Relaxed structures from a DFT study of CH3N(CH)CH3 adsorbed on Al/Co-terminated CoAl(110)

They can include metastable forms and reference structures, such as a clean host or a free molecule. Learned potentials proposed many of the starting structures, and made any amorphous part.

A slab (Al32C3Co32H7N), relaxed in rev-vdW-DF2 with the first 32 atoms held:
75
Lattice="9.8332 0 0 -3.2777 9.2708 0 0 0 25" pbc="T T F"
Al 0 0 6
Co 2.458 0 6
Al 4.917 0 6
Co 7.375 0 6
Co -0.819 2.318 6
Al 1.639 2.318 6
Co 4.097 2.318 6
Al 6.555 2.318 6
Al -1.639 4.635 6
Co 0.819 4.635 6
Al 3.278 4.635 6
Co 5.736 4.635 6
Co -2.458 6.953 6
Al 0 6.953 6
Co 2.458 6.953 6
Al 4.917 6.953 6
Co 0.819 1.159 8.007
Al 3.278 1.159 8.007
Co 5.736 1.159 8.007
Al 8.194 1.159 8.007
Al 0 3.477 8.007
Co 2.458 3.477 8.007
Al 4.917 3.477 8.007
Co 7.375 3.477 8.007
Co -0.819 5.794 8.007
Al 1.639 5.794 8.007
Co 4.097 5.794 8.007
Al 6.555 5.794 8.007
Al -1.639 8.112 8.007
Co 0.819 8.112 8.007
Al 3.278 8.112 8.007
Co 5.736 8.112 8.007
Co 7.368 0.01 9.99
Al 1.659 2.304 10.014
Co 4.114 2.315 9.993
Co 8.995 2.336 10.015
Co 0.808 4.639 10.005
Al 3.274 4.634 9.996
Co 5.746 4.623 10.003
Al 8.191 4.639 10.039
Co -2.442 6.952 9.986
Al -0.001 6.95 10.044
Co 2.447 6.952 9.998
Al 4.902 6.965 10.01
Al -3.278 9.269 9.995
Co -0.814 9.259 9.999
Al 1.639 9.27 10.019
Al 6.564 2.326 10.067
Co 0.814 1.098 11.925
Co 2.499 3.5 11.927
Co 4.069 5.764 11.923
Co 5.746 8.147 11.924
Co 5.723 1.132 11.965
Al 0.118 3.386 12.031
Al 6.479 5.869 11.993
Co 0.833 8.124 11.959
Al 8.188 1.141 12.089
Al 3.261 1.168 12.139
Al 4.926 3.464 12.101
Co -0.905 5.733 12.085
Al 1.617 5.791 12.133
Al 3.296 8.091 12.138
Co 7.465 3.541 12.205
Al -1.631 8.085 12.152
C -1.084 4.488 13.513
H -0.2 4.051 14.049
N 7.569 4.003 14.195
H 6.689 5.939 14.34
H 8.499 2.151 14.659
C 6.717 4.989 14.891
H 5.695 4.599 14.995
C 7.786 2.854 15.108
H 6.828 2.34 15.268
H 7.146 5.193 15.887
H 8.18 3.214 16.074

A slab (Al32C3Co32H7N), relaxed in rev-vdW-DF2 with the first 32 atoms held:
75
Lattice="9.8332 0 0 -3.2777 9.2708 0 0 0 25" pbc="T T F"
Al 0 0 6
Co 2.458 0 6
Al 4.917 0 6
Co 7.375 0 6
Co -0.819 2.318 6
Al 1.639 2.318 6
Co 4.097 2.318 6
Al 6.555 2.318 6
Al -1.639 4.635 6
Co 0.819 4.635 6
Al 3.278 4.635 6
Co 5.736 4.635 6
Co -2.458 6.953 6
Al 0 6.953 6
Co 2.458 6.953 6
Al 4.917 6.953 6
Co 0.819 1.159 8.007
Al 3.278 1.159 8.007
Co 5.736 1.159 8.007
Al 8.194 1.159 8.007
Al 0 3.477 8.007
Co 2.458 3.477 8.007
Al 4.917 3.477 8.007
Co 7.375 3.477 8.007
Co -0.819 5.794 8.007
Al 1.639 5.794 8.007
Co 4.097 5.794 8.007
Al 6.555 5.794 8.007
Al -1.639 8.112 8.007
Co 0.819 8.112 8.007
Al 3.278 8.112 8.007
Co 5.736 8.112 8.007
Al 4.906 0.007 10.016
Al 9.832 0 10.002
Al 1.635 2.311 10.03
Co 4.088 2.325 10.005
Al 6.547 2.324 10.008
Co 9.016 2.305 10.003
Al -1.629 4.627 10.016
Co 0.83 4.629 10.005
Al 3.275 4.632 10.03
Co 5.727 4.65 10.005
Al 0.01 6.947 10.007
Co 2.476 6.949 10.005
Al 4.924 6.963 9.996
Co 7.368 6.962 10.012
Co -0.832 9.268 10.003
Co 4.107 9.266 10.012
Co 5.716 1.191 11.939
Co 7.371 3.46 11.936
Co -0.783 5.787 11.939
Co 0.806 8.102 11.935
Co 0.771 1.095 11.974
Co 2.453 3.469 11.963
Co 4.186 5.919 12.013
Al 3.265 1.146 12.142
Al 8.141 1.171 12.11
Al -0.007 3.462 12.143
Al 4.917 3.511 12.135
Al 6.645 5.739 12.118
Al 1.672 5.806 12.135
Co 5.686 8.043 12.077
Al -1.606 8.066 12.108
Al 3.196 8.178 12.121
H -3.196 9.156 12.934
C 4.894 6.939 13.375
N 4.876 6.917 14.708
H 3.68 5.2 14.752
H 6.023 8.661 14.901
C 4.175 5.875 15.459
C 5.567 7.899 15.54
H 4.894 5.307 16.073
H 3.426 6.334 16.125
H 6.35 7.403 16.137
H 4.849 8.375 16.227

A slab (Al32C3Co32H7N), relaxed in rev-vdW-DF2 with the first 32 atoms held:
75
Lattice="9.8332 0 0 -3.2777 9.2708 0 0 0 25" pbc="T T F"
Al 0 0 6
Co 2.458 0 6
Al 4.917 0 6
Co 7.375 0 6
Co -0.819 2.318 6
Al 1.639 2.318 6
Co 4.097 2.318 6
Al 6.555 2.318 6
Al -1.639 4.635 6
Co 0.819 4.635 6
Al 3.278 4.635 6
Co 5.736 4.635 6
Co -2.458 6.953 6
Al 0 6.953 6
Co 2.458 6.953 6
Al 4.917 6.953 6
Co 0.819 1.159 8.007
Al 3.278 1.159 8.007
Co 5.736 1.159 8.007
Al 8.194 1.159 8.007
Al 0 3.477 8.007
Co 2.458 3.477 8.007
Al 4.917 3.477 8.007
Co 7.375 3.477 8.007
Co -0.819 5.794 8.007
Al 1.639 5.794 8.007
Co 4.097 5.794 8.007
Al 6.555 5.794 8.007
Al -1.639 8.112 8.007
Co 0.819 8.112 8.007
Al 3.278 8.112 8.007
Co 5.736 8.112 8.007
Al 4.916 0.001 10.019
Co 7.369 0.006 9.996
Al 9.831 -0.001 9.992
Co -0.809 2.337 10.022
Al 1.649 2.31 10.027
Co 4.109 2.316 9.998
Al 6.562 2.323 10.031
Co 0.805 4.619 10.022
Al 3.277 4.638 9.993
Co 5.737 4.628 9.991
Al 8.192 4.637 10.025
Al -0.003 6.945 10.031
Co -2.451 6.954 9.991
Co 2.451 6.957 9.996
Al 4.907 6.96 10.017
Co -0.814 9.26 9.998
Co 0.809 1.099 11.917
Co 5.734 1.162 11.949
Co 2.511 3.506 11.917
Co 4.057 5.773 11.932
Co 0.816 8.113 11.949
Co 5.742 8.157 11.932
Co 7.429 3.588 12.044
Co -0.906 5.705 12.045
Al 3.263 1.169 12.124
Al 8.181 1.192 12.095
Al 1.602 5.796 12.096
Al 6.466 5.857 12.055
Al 3.287 8.105 12.134
Al 4.956 3.483 12.157
Al -1.631 8.072 12.157
Al 0.117 3.392 12.338
C -1.505 4.541 13.52
N -0.432 3.777 14.265
H 7.675 5.005 14.29
H 8.16 2.081 14.536
H 0.773 5.499 14.54
C 8.851 2.703 15.119
C 0.401 4.647 15.123
H -0.159 2.083 15.503
H 1.249 4.068 15.516
H 8.29 3.145 15.962
H -0.205 5.039 15.959

A slab (Al32C3Co32H7N), relaxed in rev-vdW-DF2 with the first 32 atoms held:
75
Lattice="9.8332 0 0 -3.2777 9.2708 0 0 0 25" pbc="T T F"
Al 0 0 6
Co 2.458 0 6
Al 4.917 0 6
Co 7.375 0 6
Co -0.819 2.318 6
Al 1.639 2.318 6
Co 4.097 2.318 6
Al 6.555 2.318 6
Al -1.639 4.635 6
Co 0.819 4.635 6
Al 3.278 4.635 6
Co 5.736 4.635 6
Co -2.458 6.953 6
Al 0 6.953 6
Co 2.458 6.953 6
Al 4.917 6.953 6
Co 0.819 1.159 8.007
Al 3.278 1.159 8.007
Co 5.736 1.159 8.007
Al 8.194 1.159 8.007
Al 0 3.477 8.007
Co 2.458 3.477 8.007
Al 4.917 3.477 8.007
Co 7.375 3.477 8.007
Co -0.819 5.794 8.007
Al 1.639 5.794 8.007
Co 4.097 5.794 8.007
Al 6.555 5.794 8.007
Al -1.639 8.112 8.007
Co 0.819 8.112 8.007
Al 3.278 8.112 8.007
Co 5.736 8.112 8.007
Al 0.003 0.003 10.03
Co 2.448 0.006 10.005
Al 4.906 0.008 10.016
Co -0.81 2.31 10.005
Al 1.644 2.324 10.03
Co 4.096 2.331 10.003
Al 6.565 2.31 10.007
Al -1.628 4.628 10.017
Co 0.832 4.638 10.003
Al 3.278 4.637 10.002
Co 5.725 4.639 10.012
Co 2.466 6.946 10.012
Al 4.91 6.943 9.995
Al -0.009 6.959 10.008
Co 7.358 6.957 10.005
Co 4.107 9.255 10.005
Co 5.74 1.175 11.935
Co 7.393 3.444 11.939
Co -0.805 5.804 11.936
Co 0.782 8.12 11.939
Co 0.825 1.166 11.963
Co 2.502 3.544 11.974
Co 5.648 7.986 12.013
Al 8.194 1.124 12.134
Al 3.285 1.175 12.142
Al 0.011 3.488 12.143
Al 4.971 3.461 12.109
Al 6.637 5.728 12.118
Al 1.609 5.841 12.109
Co 4.146 5.865 12.077
Al -1.672 8.1 12.135
Al 3.188 8.167 12.12
H 3.409 4.601 12.934
C 4.917 6.983 13.375
N 4.925 7.012 14.708
H 6.153 8.706 14.751
H 3.645 5.362 14.901
C 4.224 6.035 15.54
C 5.673 8.021 15.459
H 4.952 5.45 16.127
H 6.44 7.532 16.083
H 4.987 8.582 16.115
H 3.549 6.557 16.236

A slab (Al32C3Co32H7N), relaxed in rev-vdW-DF2 with the first 32 atoms held:
75
Lattice="9.8332 0 0 -3.2777 9.2708 0 0 0 25" pbc="T T F"
Al 0 0 6
Co 2.458 0 6
Al 4.917 0 6
Co 7.375 0 6
Co -0.819 2.318 6
Al 1.639 2.318 6
Co 4.097 2.318 6
Al 6.555 2.318 6
Al -1.639 4.635 6
Co 0.819 4.635 6
Al 3.278 4.635 6
Co 5.736 4.635 6
Co -2.458 6.953 6
Al 0 6.953 6
Co 2.458 6.953 6
Al 4.917 6.953 6
Co 0.819 1.159 8.007
Al 3.278 1.159 8.007
Co 5.736 1.159 8.007
Al 8.194 1.159 8.007
Al 0 3.477 8.007
Co 2.458 3.477 8.007
Al 4.917 3.477 8.007
Co 7.375 3.477 8.007
Co -0.819 5.794 8.007
Al 1.639 5.794 8.007
Co 4.097 5.794 8.007
Al 6.555 5.794 8.007
Al -1.639 8.112 8.007
Co 0.819 8.112 8.007
Al 3.278 8.112 8.007
Co 5.736 8.112 8.007
Co 2.455 0.003 9.999
Al 4.917 -0.001 10.018
Co 7.373 0 9.992
Co -0.817 2.316 9.997
Al 1.638 2.317 10.039
Co 4.078 2.33 10.006
Al 6.556 2.318 10.014
Co 0.837 4.623 10.004
Co 5.735 4.637 9.994
Al 8.192 4.637 10.017
Co -2.458 6.952 9.993
Al -0.001 6.955 10.014
Co 2.46 6.952 9.993
Al 4.921 6.96 10.008
Al 6.551 9.265 10.019
Al 3.277 4.634 10.051
Co 0.804 1.139 11.944
Co 5.738 1.162 11.932
Co 7.376 3.473 11.946
Co -0.818 5.8 11.932
Co 4.13 5.84 11.928
Co 0.814 8.112 11.946
Co 5.728 8.102 11.948
Al 8.181 1.149 12.127
Al 3.297 1.151 12.1
Al -0.018 3.495 12.086
Co 2.454 3.474 12.132
Al 4.934 3.474 12.091
Al 1.63 5.811 12.091
Al 6.569 5.793 12.15
Al -1.645 8.1 12.133
Al 3.271 8.125 12.149
C 2.549 3.664 13.978
H 1.141 1.453 14.068
H 3.178 4.499 14.329
C 1.149 1.925 15.067
N 2.047 3.071 15.064
H 0.122 2.237 15.32
H 1.493 1.183 15.805
H 2.98 4.456 16.344
C 2.315 3.588 16.408
H 1.371 3.888 16.89
H 2.788 2.808 17.025
